Relaxed structures from a DFT study of interstitial H next to interstitial H in HfZrO4 (Pc)

They can include metastable forms and reference structures, such as a clean host or a free molecule. Learned potentials proposed many of the starting structures, and made any amorphous part.

A periodic cell (H2Hf24O96Zr24, charge +2), relaxed in HSE06:
146
Lattice="-5.2703 -10.0914 5.0721 -5.2277 5.0457 -10.1443 5.2845 -5.0457 -10.1443" pbc="T T T"
Zr -0.16 -1.026 -17.714
O -1.376 -4.849 -16.466
O -1.35 0.201 -16.47
O -0.612 -2.19 -15.944
Hf -2.427 -6.229 -15.213
Hf 0.142 -3.907 -15.158
Hf -2.404 -1.185 -15.201
O -3.781 -0.181 -13.968
O -3.801 -5.242 -13.948
O -1.181 -4.889 -13.935
O -1.155 0.174 -13.944
O -4.529 -7.941 -13.395
O -1.893 -7.236 -13.407
O -4.521 -2.883 -13.412
O 0.728 -2.878 -13.39
O -1.884 -2.195 -13.42
Zr -2.756 -8.903 -12.681
Zr -5.386 -6.232 -12.673
Zr -0.12 -6.246 -12.656
Zr -2.761 -3.878 -12.672
Zr -0.114 -1.185 -12.662
Zr -2.735 1.175 -12.682
Zr 2.504 -3.854 -12.648
O -3.998 -0.216 -11.453
O -3.974 -10.293 -11.366
O -1.345 -9.86 -11.401
O -4.008 -5.24 -11.405
O 1.261 -5.238 -11.408
O -1.376 -4.863 -11.404
O 3.887 -4.872 -11.399
O -1.38 0.177 -11.398
O -3.306 -7.911 -10.857
O -3.322 -2.875 -10.872
O 1.937 -2.862 -10.852
O -5.944 -2.183 -10.865
O -0.69 -2.198 -10.866
O -5.943 -7.226 -10.847
O -0.677 -7.218 -10.849
O -3.329 2.156 -10.815
Hf -5.071 1.113 -10.267
Hf 0.199 -3.89 -10.151
Hf -2.419 -1.214 -10.164
Hf -2.373 -11.112 -10.088
Hf -5.041 -8.882 -10.101
Hf 0.234 -8.897 -10.145
Hf -2.427 -6.215 -10.135
Hf 2.836 -6.225 -10.133
Hf -5.062 -3.88 -10.147
O -1.161 -9.884 -8.867
O -3.816 -5.224 -8.877
O 1.439 -5.23 -8.88
O -6.445 -4.854 -8.87
O -1.188 -4.853 -8.875
O 4.036 -4.813 -8.878
O -3.808 -0.171 -8.932
O -6.391 0.228 -8.856
O -1.168 0.159 -8.878
O -3.79 -10.238 -8.842
O -1.908 -12.253 -8.335
O -4.537 -7.901 -8.315
O 0.735 -7.9 -8.336
O -7.168 -7.219 -8.327
O -1.908 -7.207 -8.324
O 3.389 -7.204 -8.304
O -4.534 -2.868 -8.346
O 0.711 -2.873 -8.338
O -7.163 -2.156 -8.325
O -1.918 -2.158 -8.32
O -4.598 2.122 -8.217
H -5.321 1.565 -7.894
Zr -2.679 1.072 -7.705
Zr -0.136 -11.281 -7.589
Zr -2.759 -8.874 -7.558
Zr 2.46 -8.897 -7.593
Zr -5.399 -6.212 -7.596
Zr -0.139 -6.212 -7.599
Zr -8.015 -3.866 -7.598
Zr -2.767 -3.866 -7.608
Zr 2.461 -3.845 -7.606
Zr -5.391 -1.217 -7.586
Zr -0.118 -1.207 -7.587
O -4.034 -0.116 -6.363
O -4.022 -10.275 -6.316
O 1.232 -10.275 -6.331
O -1.392 -9.909 -6.325
O -9.265 -5.24 -6.329
O -4.019 -5.226 -6.329
O 1.242 -5.225 -6.334
O -6.644 -4.853 -6.324
O -1.388 -4.846 -6.328
O -1.417 0.211 -6.317
O -0.708 -12.284 -5.791
O -3.343 -7.898 -5.771
O 1.929 -7.902 -5.786
O -5.977 -7.234 -5.785
O -0.71 -7.234 -5.794
O -8.592 -2.867 -5.782
O -3.356 -2.846 -5.801
O 1.912 -2.846 -5.793
O -5.961 -2.182 -5.787
O -0.704 -2.175 -5.777
O -3.231 2.153 -5.68
H -2.514 1.606 -5.333
Hf 0.186 -13.961 -5.08
Hf -2.446 -11.262 -5.059
Hf -5.065 -8.913 -5.07
Hf 0.178 -8.921 -5.067
Hf -7.702 -6.226 -5.075
Hf -2.439 -6.207 -5.069
Hf -5.08 -3.884 -5.061
Hf 0.193 -3.875 -5.059
Hf -2.447 -1.207 -5.052
O -3.826 -10.272 -3.795
O -1.197 -9.908 -3.802
O -9.125 -5.272 -3.787
O -3.835 -5.231 -3.806
O -6.474 -4.895 -3.798
O -1.199 -4.869 -3.804
O -3.826 -0.171 -3.817
O -1.205 0.205 -3.809
O -1.935 -7.224 -3.265
O -4.55 -2.879 -3.26
O -1.924 -2.174 -3.263
O -1.933 -12.251 -3.244
O -4.579 -7.924 -3.244
O -7.244 -7.25 -3.245
O 0.703 -2.884 -3.232
Zr -0.159 -6.259 -2.556
Zr -2.782 -8.915 -2.531
Zr -5.413 -6.238 -2.514
Zr -2.788 -3.873 -2.541
Zr -0.153 -1.177 -2.533
O -4.041 -10.267 -1.251
O -1.41 -9.905 -1.258
O -4.024 -5.237 -1.264
O -1.398 -4.864 -1.266
O -3.343 -7.892 -0.712
O -5.994 -7.22 -0.692
O -3.331 -2.86 -0.723
O -0.709 -2.194 -0.712
Hf -2.454 -11.264 0.008
Hf -5.049 -8.903 0.022
Hf -2.45 -6.225 0.011
O -3.84 -10.271 1.274
O -3.824 -5.218 1.268
O -4.55 -7.913 1.821

A periodic cell (H2Hf24O96Zr24), relaxed in HSE06:
146
Lattice="-5.2703 -10.0914 5.0721 -5.2277 5.0457 -10.1443 5.2845 -5.0457 -10.1443" pbc="T T T"
Zr -0.069 -1.218 -17.712
O -1.372 -4.865 -16.475
O -1.373 0.179 -16.463
O -0.73 -2.211 -15.942
Hf -2.424 -6.225 -15.213
Hf 0.164 -3.878 -15.217
Hf -2.426 -1.173 -15.213
O -1.179 -4.856 -13.951
O -3.796 -5.225 -13.947
O -3.795 -0.185 -13.948
O -1.16 0.173 -13.945
O 0.751 -2.868 -13.461
O -4.515 -7.904 -13.413
O -1.891 -7.214 -13.411
O -4.521 -2.871 -13.407
O -1.889 -2.179 -13.405
Zr -2.758 -8.892 -12.675
Zr -5.378 -6.221 -12.681
Zr -0.12 -6.233 -12.672
Zr -2.754 -3.863 -12.671
Zr 2.498 -3.869 -12.665
Zr -0.118 -1.186 -12.678
Zr -2.741 1.176 -12.683
O -4.028 -10.2 -11.4
O -1.388 -9.907 -11.404
O -4.01 -5.225 -11.403
O 1.25 -5.221 -11.391
O -1.377 -4.861 -11.405
O 3.874 -4.858 -11.387
O -3.999 -0.195 -11.41
O -1.374 0.181 -11.406
O -3.317 -7.879 -10.861
O -5.949 -7.229 -10.883
O -0.688 -7.233 -10.855
O -3.317 -2.859 -10.863
O 1.927 -2.847 -10.889
O -5.948 -2.19 -10.863
O -0.688 -2.194 -10.879
O -3.328 2.197 -10.904
Hf -5.058 1.157 -10.161
Hf -2.435 -11.208 -10.145
Hf -5.067 -8.893 -10.134
Hf 0.21 -8.908 -10.14
Hf -2.422 -6.214 -10.137
Hf 2.84 -6.221 -10.124
Hf -5.053 -3.869 -10.139
Hf 0.205 -3.87 -10.133
Hf -2.42 -1.179 -10.147
O -3.811 -10.258 -8.877
O -1.179 -9.884 -8.881
O -3.796 -5.218 -8.874
O 1.463 -5.218 -8.869
O -6.415 -4.868 -8.872
O -1.169 -4.862 -8.872
O 4.107 -4.888 -8.855
O -3.805 -0.189 -8.877
O -6.428 0.173 -8.876
O -1.175 0.173 -8.883
O -7.146 -7.234 -8.35
O -4.537 2.181 -8.424
O -1.92 -12.197 -8.261
O -4.527 -7.905 -8.333
O 0.726 -7.907 -8.339
O -1.908 -7.211 -8.324
O 3.359 -7.228 -8.327
O -4.532 -2.864 -8.331
O 0.729 -2.862 -8.34
O -7.154 -2.175 -8.331
O -1.903 -2.181 -8.346
Zr -0.144 -11.274 -7.601
Zr -2.763 -8.901 -7.597
Zr 2.488 -8.903 -7.601
Zr -5.387 -6.225 -7.598
Zr -0.137 -6.228 -7.599
Zr -8.012 -3.859 -7.595
Zr -2.762 -3.861 -7.602
Zr 2.506 -3.865 -7.595
Zr -5.387 -1.184 -7.594
Zr -0.141 -1.184 -7.605
Zr -2.78 1.195 -7.631
O -4.023 -10.271 -6.335
O 1.233 -10.276 -6.327
O -1.39 -9.896 -6.327
O -9.273 -5.228 -6.32
O -4.02 -5.223 -6.327
O 1.23 -5.229 -6.33
O -6.647 -4.861 -6.326
O -1.397 -4.859 -6.331
O -4.02 -0.13 -6.313
O -1.406 0.191 -6.326
O -3.492 2.4 -6.027
O -0.696 -12.276 -5.778
O -3.335 -7.901 -5.788
O 1.907 -7.9 -5.797
O -5.961 -7.238 -5.803
O -0.707 -7.232 -5.793
O -8.587 -2.86 -5.791
O 1.924 -2.858 -5.795
O -3.342 -2.844 -5.795
O -5.958 -2.185 -5.788
O -0.713 -2.2 -5.81
Hf 0.183 -13.967 -5.057
Hf -2.437 -11.267 -5.078
Hf -5.069 -8.917 -5.069
Hf 0.185 -8.917 -5.071
Hf -7.695 -6.224 -5.07
Hf -2.439 -6.22 -5.068
Hf -5.074 -3.875 -5.058
Hf 0.186 -3.875 -5.074
Hf -2.433 -1.202 -5.048
H -2.786 1.536 -4.793
H -2.216 1.148 -4.516
O -3.817 -10.273 -3.809
O -1.196 -9.911 -3.804
O -9.058 -5.226 -3.792
O -3.823 -5.24 -3.801
O -6.445 -4.872 -3.799
O -1.189 -4.876 -3.806
O -3.862 -0.263 -3.765
O -1.084 0.082 -3.764
O -1.916 -12.276 -3.276
O -4.55 -7.922 -3.254
O -7.155 -7.238 -3.299
O -1.921 -7.229 -3.265
O 0.721 -2.879 -3.285
O -1.915 -2.214 -3.269
O -4.563 -2.9 -3.243
Zr -2.776 -8.915 -2.538
Zr -5.412 -6.239 -2.524
Zr -0.153 -6.236 -2.532
Zr -2.787 -3.873 -2.527
Zr -0.114 -1.225 -2.493
O -4.032 -10.285 -1.26
O -1.408 -9.902 -1.259
O -4.046 -5.242 -1.25
O -1.413 -4.873 -1.261
O -3.351 -7.902 -0.723
O -6.019 -7.257 -0.696
O -3.344 -2.857 -0.718
O -0.733 -2.208 -0.728
Hf -2.447 -11.268 0.003
Hf -5.044 -8.928 0.008
Hf -2.453 -6.221 0.011
O -3.786 -10.263 1.274
O -3.832 -5.221 1.271
O -4.558 -7.912 1.804

A periodic cell (H2Hf24O96Zr24, charge -2), relaxed in HSE06:
146
Lattice="-5.2703 -10.0914 5.0721 -5.2277 5.0457 -10.1443 5.2845 -5.0457 -10.1443" pbc="T T T"
Zr -0.109 -1.181 -17.747
O -1.352 -4.852 -16.458
O -1.376 0.181 -16.463
O -0.665 -2.183 -15.906
Hf -2.418 -6.21 -15.23
Hf 0.265 -3.861 -15.174
Hf -2.407 -1.186 -15.21
O -3.788 -5.213 -13.966
O -1.132 -4.856 -13.933
O -3.778 -0.195 -13.938
O -1.152 0.183 -13.947
O -1.91 -7.199 -13.408
O -4.505 -2.869 -13.391
O -1.855 -2.192 -13.401
O -4.533 -7.961 -13.315
O 0.857 -2.823 -13.348
Zr -2.76 -8.891 -12.689
Zr -5.421 -6.231 -12.73
Zr -0.092 -6.216 -12.653
Zr -2.749 -3.875 -12.673
Zr -0.11 -1.172 -12.684
Zr -2.747 1.178 -12.683
Zr 2.652 -3.754 -12.57
O -4.013 -10.261 -11.435
O -1.37 -9.886 -11.412
O -4.016 -5.244 -11.43
O 1.225 -5.224 -11.375
O -1.387 -4.864 -11.393
O -3.999 -0.198 -11.394
O -1.38 0.181 -11.399
O 3.818 -5.014 -11.334
O -0.681 -7.244 -10.86
O -3.293 -2.868 -10.861
O -5.93 -2.206 -10.869
O -0.645 -2.185 -10.86
O -3.342 2.211 -10.913
O -3.298 -7.922 -10.839
O -5.933 -7.222 -10.845
O 2.023 -2.976 -10.624
Hf -2.385 -11.275 -10.214
Hf -5.052 -8.906 -10.158
Hf -5.049 -3.889 -10.156
Hf 0.198 -8.963 -10.103
Hf 2.774 -6.266 -10.099
Hf -2.414 -6.239 -10.146
Hf 0.202 -3.882 -10.103
Hf -2.407 -1.184 -10.132
Hf -5.049 1.15 -10.133
O -1.639 -12.633 -8.878
O -3.776 -10.312 -8.9
O -3.796 -5.241 -8.888
O -6.413 -4.87 -8.882
O -1.187 -4.888 -8.862
O -3.768 -0.177 -8.86
O -6.379 0.168 -8.854
O -1.167 0.192 -8.862
O -1.178 -10.051 -8.832
O 1.421 -5.253 -8.837
O 4.05 -4.84 -8.847
O -4.513 -2.873 -8.352
O -4.532 2.191 -8.366
O -4.531 -7.941 -8.339
O 0.712 -7.908 -8.326
O -1.893 -7.263 -8.344
O -7.167 -7.221 -8.338
O 3.348 -7.223 -8.3
O 0.673 -2.894 -8.261
O -7.092 -2.181 -8.341
O -1.901 -2.182 -8.347
Zr -2.744 -8.952 -7.617
Zr 2.496 -8.937 -7.598
Zr -5.387 -6.243 -7.619
Zr -0.137 -6.24 -7.581
Zr -2.764 -3.865 -7.61
Zr 2.47 -3.853 -7.585
Zr -8.019 -3.848 -7.625
Zr -5.361 -1.182 -7.593
Zr -0.141 -1.167 -7.561
Zr -2.748 1.213 -7.6
Zr -0.297 -11.483 -7.388
H -2.171 -11.795 -6.959
H -0.659 -13.297 -6.937
O 1.246 -10.293 -6.378
O -6.65 -4.854 -6.352
O -4.025 -10.265 -6.333
O -1.352 -9.778 -6.28
O -9.298 -5.202 -6.345
O -4.029 -5.223 -6.35
O 1.233 -5.229 -6.313
O -1.409 -4.863 -6.323
O -4.033 -0.171 -6.301
O -1.446 0.174 -6.295
O -3.389 2.239 -5.89
O -3.335 -7.891 -5.828
O 1.92 -7.907 -5.783
O -5.972 -7.231 -5.824
O 1.918 -2.861 -5.752
O -8.631 -2.835 -5.821
O -3.347 -2.833 -5.821
O -5.982 -2.191 -5.802
O -0.717 -2.205 -5.783
O -0.68 -7.199 -5.748
O -0.526 -11.971 -5.232
Hf 0.134 -13.928 -5.061
Hf -5.07 -8.905 -5.081
Hf 0.192 -8.939 -5.08
Hf -7.722 -6.199 -5.11
Hf -2.436 -6.238 -5.063
Hf -5.064 -3.856 -5.094
Hf 0.179 -3.876 -5.063
Hf -2.442 -11.235 -5.042
Hf -2.44 -1.175 -5.017
O -3.853 -10.264 -3.797
O -1.239 -9.823 -3.759
O -9.103 -5.204 -3.845
O -3.816 -5.194 -3.838
O -1.182 -4.874 -3.794
O -6.471 -4.832 -3.838
O -3.756 -0.125 -3.768
O -1.106 0.06 -3.75
O -4.521 -7.87 -3.353
O -7.196 -7.211 -3.357
O 0.71 -2.893 -3.265
O -4.55 -2.843 -3.298
O -1.921 -2.234 -3.255
O -1.935 -7.198 -3.244
O -2.011 -12.194 -3.112
Zr -5.404 -6.203 -2.615
Zr -2.808 -8.903 -2.516
Zr -0.156 -6.245 -2.524
Zr -2.786 -3.885 -2.515
Zr -0.139 -1.237 -2.478
O -4.068 -5.238 -1.291
O -4.082 -10.238 -1.234
O -1.418 -9.902 -1.248
O -1.425 -4.89 -1.242
O -5.992 -7.271 -0.987
O -3.364 -7.885 -0.758
O -3.386 -2.866 -0.741
O -0.749 -2.256 -0.693
Hf -2.471 -11.246 -0.001
Hf -2.468 -6.249 0.026
Hf -5.173 -8.799 0.086
O -3.734 -5.115 1.191
O -3.803 -10.24 1.279
O -4.38 -7.754 1.671

A periodic cell (H2Hf24O96Zr24, charge +2), relaxed in DD-r2SCAN (20.5% exact exchange):
146
Lattice="-5.2573 -10.0683 5.0593 -5.2122 5.0342 -10.1186 5.2723 -5.0342 -10.1186" pbc="T T T"
Zr -0.153 -1.022 -17.674
O -1.358 -4.832 -16.429
O -1.335 0.207 -16.43
O -0.603 -2.179 -15.894
Hf -2.416 -6.211 -15.178
Hf -2.394 -1.178 -15.166
Hf 0.145 -3.899 -15.122
O -3.794 -5.236 -13.919
O -1.182 -4.869 -13.906
O -3.777 -0.189 -13.935
O -1.157 0.182 -13.914
O -4.522 -7.934 -13.352
O -1.892 -7.206 -13.364
O -4.513 -2.887 -13.369
O -1.883 -2.178 -13.378
O 0.722 -2.882 -13.347
Zr -2.743 -8.882 -12.653
Zr -2.723 1.172 -12.652
Zr -5.367 -6.215 -12.643
Zr -0.115 -6.229 -12.627
Zr -2.749 -3.869 -12.642
Zr 2.502 -3.846 -12.617
Zr -0.11 -1.179 -12.634
O -1.331 -9.834 -11.375
O -3.986 -5.231 -11.378
O 1.269 -5.23 -11.38
O 3.888 -4.857 -11.372
O -1.361 -4.848 -11.378
O -3.976 -0.218 -11.423
O -1.364 0.181 -11.372
O -3.953 -10.272 -11.342
O -3.291 -7.897 -10.818
O -5.92 -7.204 -10.807
O -0.669 -7.197 -10.811
O -3.306 -2.872 -10.832
O 1.939 -2.859 -10.812
O -5.921 -2.173 -10.826
O -0.682 -2.188 -10.827
O -3.312 2.147 -10.773
Hf -5.055 1.111 -10.24
Hf -2.365 -11.084 -10.067
Hf -5.026 -8.864 -10.08
Hf 0.235 -8.878 -10.122
Hf -2.418 -6.198 -10.112
Hf 2.831 -6.208 -10.109
Hf -5.046 -3.873 -10.124
Hf 0.2 -3.882 -10.127
Hf -2.411 -1.206 -10.14
O -3.811 -5.22 -8.86
O 1.431 -5.225 -8.861
O -6.433 -4.835 -8.854
O -1.19 -4.833 -8.859
O 4.022 -4.796 -8.861
O -3.805 -0.176 -8.91
O -1.169 0.166 -8.864
O -3.786 -10.222 -8.826
O -1.165 -9.852 -8.85
O -6.381 0.234 -8.841
O -1.91 -12.213 -8.307
O -4.531 -7.894 -8.284
O 0.727 -7.892 -8.307
O -7.155 -7.189 -8.297
O -1.909 -7.178 -8.294
O 3.376 -7.179 -8.275
O -4.528 -2.873 -8.316
O 0.702 -2.878 -8.307
O -7.149 -2.139 -8.294
O -1.919 -2.14 -8.289
O -4.587 2.113 -8.191
H -5.308 1.563 -7.865
Zr -2.669 1.073 -7.686
Zr -0.132 -11.253 -7.573
Zr 2.456 -8.88 -7.578
Zr -5.381 -6.196 -7.58
Zr -0.135 -6.196 -7.582
Zr -7.991 -3.858 -7.581
Zr -2.756 -3.859 -7.591
Zr 2.459 -3.836 -7.588
Zr -5.373 -1.212 -7.571
Zr -0.114 -1.201 -7.571
Zr -2.749 -8.856 -7.543
O -4 -10.255 -6.303
O 1.24 -10.255 -6.317
O -1.378 -9.882 -6.312
O -9.231 -5.232 -6.316
O -3.998 -5.217 -6.316
O 1.25 -5.217 -6.318
O -6.616 -4.838 -6.31
O -1.373 -4.83 -6.315
O -4.01 -0.119 -6.346
O -1.4 0.214 -6.306
O -0.701 -12.251 -5.766
O 1.93 -7.889 -5.76
O -5.954 -7.213 -5.758
O -0.701 -7.212 -5.767
O -8.563 -2.865 -5.755
O -3.341 -2.844 -5.775
O 1.913 -2.843 -5.766
O -5.939 -2.171 -5.762
O -0.696 -2.165 -5.75
O -3.326 -7.884 -5.746
O -3.221 2.147 -5.657
H -2.505 1.607 -5.307
Hf 0.187 -13.931 -5.07
Hf -5.049 -8.895 -5.061
Hf 0.18 -8.902 -5.057
Hf -7.68 -6.209 -5.064
Hf -2.431 -6.191 -5.059
Hf -5.064 -3.876 -5.051
Hf -2.437 -11.234 -5.049
Hf 0.193 -3.867 -5.049
Hf -2.44 -1.2 -5.043
O -3.821 -10.256 -3.791
O -1.199 -9.877 -3.798
O -9.104 -5.264 -3.785
O -3.831 -5.226 -3.802
O -6.461 -4.874 -3.794
O -1.202 -4.849 -3.8
O -3.822 -0.178 -3.811
O -1.21 0.215 -3.807
O -1.934 -12.211 -3.227
O -4.573 -7.917 -3.228
O -7.229 -7.22 -3.226
O -1.935 -7.195 -3.248
O -4.545 -2.883 -3.243
O 0.694 -2.889 -3.213
O -1.926 -2.156 -3.247
Zr -0.156 -6.241 -2.552
Zr -2.771 -8.895 -2.528
Zr -5.395 -6.221 -2.512
Zr -2.777 -3.865 -2.538
Zr -0.151 -1.172 -2.531
O -4.019 -10.247 -1.25
O -1.396 -9.878 -1.257
O -4.005 -5.229 -1.263
O -1.385 -4.85 -1.267
O -3.33 -7.878 -0.699
O -5.975 -7.2 -0.679
O -3.317 -2.857 -0.71
O -0.702 -2.185 -0.699
Hf -2.447 -11.235 0.005
Hf -5.034 -8.885 0.018
Hf -2.443 -6.207 0.008
O -3.838 -10.255 1.265
O -3.823 -5.214 1.259
O -4.546 -7.906 1.825

A periodic cell (H2Hf24O96Zr24), relaxed in DD-r2SCAN (20.5% exact exchange):
146
Lattice="-5.2573 -10.0683 5.0593 -5.2122 5.0342 -10.1186 5.2723 -5.0342 -10.1186" pbc="T T T"
Zr -0.063 -1.218 -17.661
O -1.36 -4.85 -16.432
O -1.361 0.181 -16.418
O -0.728 -2.202 -15.884
Hf -2.417 -6.207 -15.173
Hf 0.166 -3.87 -15.177
Hf -2.422 -1.168 -15.173
O -3.794 -5.219 -13.913
O -1.182 -4.837 -13.917
O -3.794 -0.192 -13.914
O -1.166 0.181 -13.91
O -4.51 -7.895 -13.367
O -1.894 -7.185 -13.365
O -4.518 -2.876 -13.361
O 0.744 -2.869 -13.417
O -1.893 -2.162 -13.357
Zr -2.733 1.172 -12.65
Zr -2.75 -8.872 -12.642
Zr -5.364 -6.205 -12.648
Zr -0.119 -6.217 -12.638
Zr -2.746 -3.855 -12.637
Zr 2.495 -3.862 -12.628
Zr -0.117 -1.181 -12.645
O -4.012 -10.173 -11.368
O -1.379 -9.882 -11.373
O -3.993 -5.216 -11.372
O 1.254 -5.213 -11.36
O -1.366 -4.846 -11.374
O 3.871 -4.845 -11.354
O -3.981 -0.199 -11.379
O -1.363 0.185 -11.375
O -3.317 2.189 -10.864
O -3.306 -7.863 -10.818
O -5.931 -7.207 -10.841
O -0.684 -7.213 -10.814
O -3.306 -2.857 -10.82
O 1.925 -2.845 -10.846
O -5.931 -2.181 -10.821
O -0.684 -2.186 -10.837
Hf -2.433 -11.181 -10.119
Hf -5.057 -8.873 -10.106
Hf 0.207 -8.89 -10.112
Hf -2.417 -6.196 -10.11
Hf 2.832 -6.207 -10.095
Hf -5.042 -3.862 -10.112
Hf 0.203 -3.863 -10.106
Hf -2.415 -1.175 -10.12
Hf -5.047 1.152 -10.136
O -3.81 -10.242 -8.855
O -1.186 -9.855 -8.86
O -3.795 -5.213 -8.852
O -6.409 -4.849 -8.851
O -1.175 -4.843 -8.851
O -3.804 -0.197 -8.856
O -6.421 0.18 -8.855
O -1.181 0.18 -8.862
O 1.451 -5.214 -8.848
O 4.089 -4.871 -8.832
O -4.535 2.164 -8.398
O -4.525 -7.897 -8.299
O 0.715 -7.9 -8.306
O -7.137 -7.206 -8.318
O -1.912 -7.183 -8.291
O 3.343 -7.201 -8.292
O -4.53 -2.869 -8.298
O 0.718 -2.867 -8.306
O -7.145 -2.159 -8.297
O -1.907 -2.165 -8.313
O -1.925 -12.161 -8.23
Zr -0.143 -11.246 -7.581
Zr -2.756 -8.882 -7.577
Zr 2.481 -8.884 -7.581
Zr -5.373 -6.208 -7.578
Zr -0.137 -6.212 -7.579
Zr -7.992 -3.851 -7.574
Zr -2.755 -3.853 -7.582
Zr 2.5 -3.859 -7.575
Zr -5.373 -1.179 -7.574
Zr -0.141 -1.18 -7.584
Zr -2.773 1.191 -7.614
O -4.005 -10.251 -6.317
O 1.237 -10.256 -6.309
O -1.379 -9.87 -6.309
O -9.243 -5.218 -6.301
O -4.003 -5.214 -6.308
O 1.233 -5.221 -6.312
O -6.624 -4.846 -6.308
O -1.387 -4.844 -6.313
O -4.002 -0.131 -6.295
O -1.396 0.195 -6.307
O -3.494 2.404 -6.015
O -3.324 -7.887 -5.758
O 1.902 -7.886 -5.768
O -5.943 -7.216 -5.775
O -0.704 -7.211 -5.763
O -8.563 -2.857 -5.76
O 1.921 -2.855 -5.766
O -3.332 -2.84 -5.767
O -5.94 -2.175 -5.758
O -0.71 -2.191 -5.781
O -0.693 -12.245 -5.75
Hf -2.433 -11.239 -5.064
Hf -5.059 -8.898 -5.055
Hf 0.182 -8.898 -5.057
Hf -7.678 -6.207 -5.056
Hf -2.436 -6.203 -5.054
Hf 0.183 -3.868 -5.06
Hf 0.18 -13.938 -5.04
Hf -5.063 -3.867 -5.044
Hf -2.428 -1.196 -5.034
H -2.781 1.538 -4.784
H -2.215 1.158 -4.512
O -3.817 -10.257 -3.8
O -1.203 -9.881 -3.796
O -9.042 -5.222 -3.782
O -3.823 -5.235 -3.792
O -6.438 -4.852 -3.79
O -1.197 -4.857 -3.798
O -3.857 -0.264 -3.759
O -1.092 0.09 -3.753
O -1.921 -12.237 -3.256
O -7.145 -7.212 -3.283
O 0.709 -2.884 -3.265
O -4.549 -7.914 -3.234
O -1.927 -7.201 -3.244
O -4.561 -2.902 -3.223
O -1.92 -2.197 -3.25
Zr -2.771 -8.895 -2.53
Zr -5.4 -6.223 -2.517
Zr -0.155 -6.22 -2.526
Zr -2.78 -3.865 -2.519
Zr -0.116 -1.22 -2.487
O -4.016 -10.265 -1.254
O -1.4 -9.875 -1.254
O -1.405 -4.86 -1.257
O -4.031 -5.234 -1.245
O -3.343 -7.887 -0.707
O -6.007 -7.238 -0.681
O -3.335 -2.854 -0.7
O -0.731 -2.2 -0.714
Hf -2.445 -11.239 0.005
Hf -5.036 -8.91 0.009
Hf -2.451 -6.205 0.013
O -3.789 -10.248 1.271
O -3.833 -5.216 1.267
O -4.557 -7.904 1.811
